Relaxed surfaces of CaSn2O5 (Cmcm)

Miller indices refer to the conventional cell with roughly a = 4.0 Å, b = 10.9 Å, c = 10.8 Å. A slab's termination, or an adsorbate's site, needn't be the most stable one. Unless it was free, the lattice is the bulk crystal's, which may come from another functional.

A (110) slab (6 Ca, 30 O and 12 Sn atoms), relaxed in r2SCAN:
48
Lattice="5.7344 0 0 0 10.7304 0 0 0 24.7058" pbc="T T F"
O 1.524 5.809 7.553
O 1.524 10.286 7.553
Ca 2.518 8.048 7.699
O 2.511 2.683 7.923
O 4.056 6.502 8.231
O 4.056 9.594 8.231
Sn 3.057 0.705 8.319
Sn 3.057 4.661 8.319
O 4.901 1.171 8.883
O 4.901 4.194 8.883
Sn 0.113 6.019 9.039
Sn 0.113 10.077 9.039
O 0.771 8.048 9.239
Ca 0.661 2.683 9.383
O 1.806 0.633 9.902
O 1.806 4.732 9.902
O 5.668 5.939 11.158
O 5.668 10.157 11.158
Ca 1.085 8.048 11.554
O 0.999 2.683 11.693
Sn 1.669 0.693 11.948
Sn 1.669 4.672 11.948
O 2.526 6.529 12.157
O 2.526 9.566 12.157
O 3.509 1.164 12.549
O 3.509 4.201 12.549
Sn 4.366 6.058 12.758
Sn 4.366 10.037 12.758
O 5.036 8.048 13.013
Ca 4.95 2.683 13.152
O 0.367 0.573 13.548
O 0.367 4.792 13.548
O 4.229 5.998 14.804
O 4.229 10.098 14.804
Ca 5.374 8.048 15.322
O 5.264 2.683 15.467
Sn 0.188 0.654 15.667
Sn 0.188 4.711 15.667
O 1.133 6.537 15.823
O 1.133 9.559 15.823
Sn 2.978 6.07 16.387
Sn 2.978 10.026 16.387
O 1.978 1.137 16.474
O 1.978 4.228 16.474
O 3.524 8.048 16.782
Ca 3.517 2.683 17.007
O 4.51 0.444 17.153
O 4.51 4.921 17.153

A (100) slab (12 Ca, 60 O and 24 Sn atoms), relaxed in r2SCAN:
96
Lattice="10.7304 0 0 0 10.7681 0 0 0 24.8878" pbc="T T F"
Ca 8.048 2.17 7.298
Ca 2.683 8.598 7.298
O 6.527 0.513 7.384
O 9.569 0.513 7.384
O 1.162 10.255 7.384
O 4.204 10.255 7.384
O 2.683 2.087 7.484
O 5.811 3.098 7.495
O 10.284 3.098 7.495
O 0.446 7.67 7.495
O 4.919 7.67 7.495
O 8.048 8.681 7.484
Sn 0.727 1.418 7.671
Sn 4.638 1.418 7.671
Sn 6.092 9.35 7.671
Sn 10.003 9.35 7.671
O 8.048 3.248 9.319
O 2.683 7.52 9.319
Sn 6.009 3.935 9.377
Sn 10.087 3.935 9.377
O 1.173 4.896 9.393
O 4.192 4.896 9.393
O 6.538 5.873 9.393
O 9.557 5.873 9.393
Sn 0.643 6.833 9.377
Sn 4.722 6.833 9.377
Ca 2.683 3.323 9.539
Ca 8.048 7.445 9.539
O 0.672 1.975 9.596
O 4.693 1.975 9.596
O 6.037 8.793 9.596
O 10.058 8.793 9.596
Ca 8.048 2.083 11.332
Ca 2.683 8.685 11.332
O 5.922 3.295 11.381
O 10.174 3.295 11.381
O 0.557 7.473 11.381
O 4.808 7.473 11.381
O 6.528 0.534 11.562
O 9.567 0.534 11.562
Sn 0.703 1.404 11.565
Sn 4.663 1.404 11.565
O 2.683 2.136 11.571
O 8.048 8.632 11.571
Sn 6.068 9.364 11.565
Sn 10.028 9.364 11.565
O 1.163 10.234 11.562
O 4.202 10.234 11.562
O 8.048 3.248 13.317
Sn 6.068 3.98 13.323
Sn 10.028 3.98 13.323
O 1.163 4.85 13.326
O 4.202 4.85 13.326
O 6.528 5.918 13.326
O 9.567 5.918 13.326
Sn 0.703 6.788 13.323
Sn 4.663 6.788 13.323
O 2.683 7.52 13.317
O 0.557 2.089 13.507
O 4.808 2.089 13.507
O 5.922 8.679 13.507
O 10.174 8.679 13.507
Ca 2.683 3.301 13.556
Ca 8.048 7.467 13.556
Ca 8.048 2.061 15.349
O 6.037 3.409 15.292
O 10.058 3.409 15.292
O 0.672 7.359 15.292
O 4.693 7.359 15.292
Ca 2.683 8.707 15.349
O 6.538 0.489 15.495
O 9.557 0.489 15.495
Sn 0.643 1.449 15.511
Sn 4.722 1.449 15.511
Sn 6.009 9.319 15.511
Sn 10.087 9.319 15.511
O 1.173 10.28 15.495
O 4.192 10.28 15.495
O 2.683 2.136 15.569
O 8.048 8.632 15.569
Sn 6.092 3.966 17.217
Sn 10.003 3.966 17.217
Sn 0.727 6.802 17.217
Sn 4.638 6.802 17.217
O 0.446 2.286 17.393
O 4.919 2.286 17.393
O 8.048 3.297 17.404
O 2.683 7.471 17.404
O 5.811 8.482 17.393
O 10.284 8.482 17.393
O 1.162 4.871 17.504
O 4.204 4.871 17.504
O 6.527 5.897 17.504
O 9.569 5.897 17.504
Ca 2.683 3.214 17.589
Ca 8.048 7.554 17.589
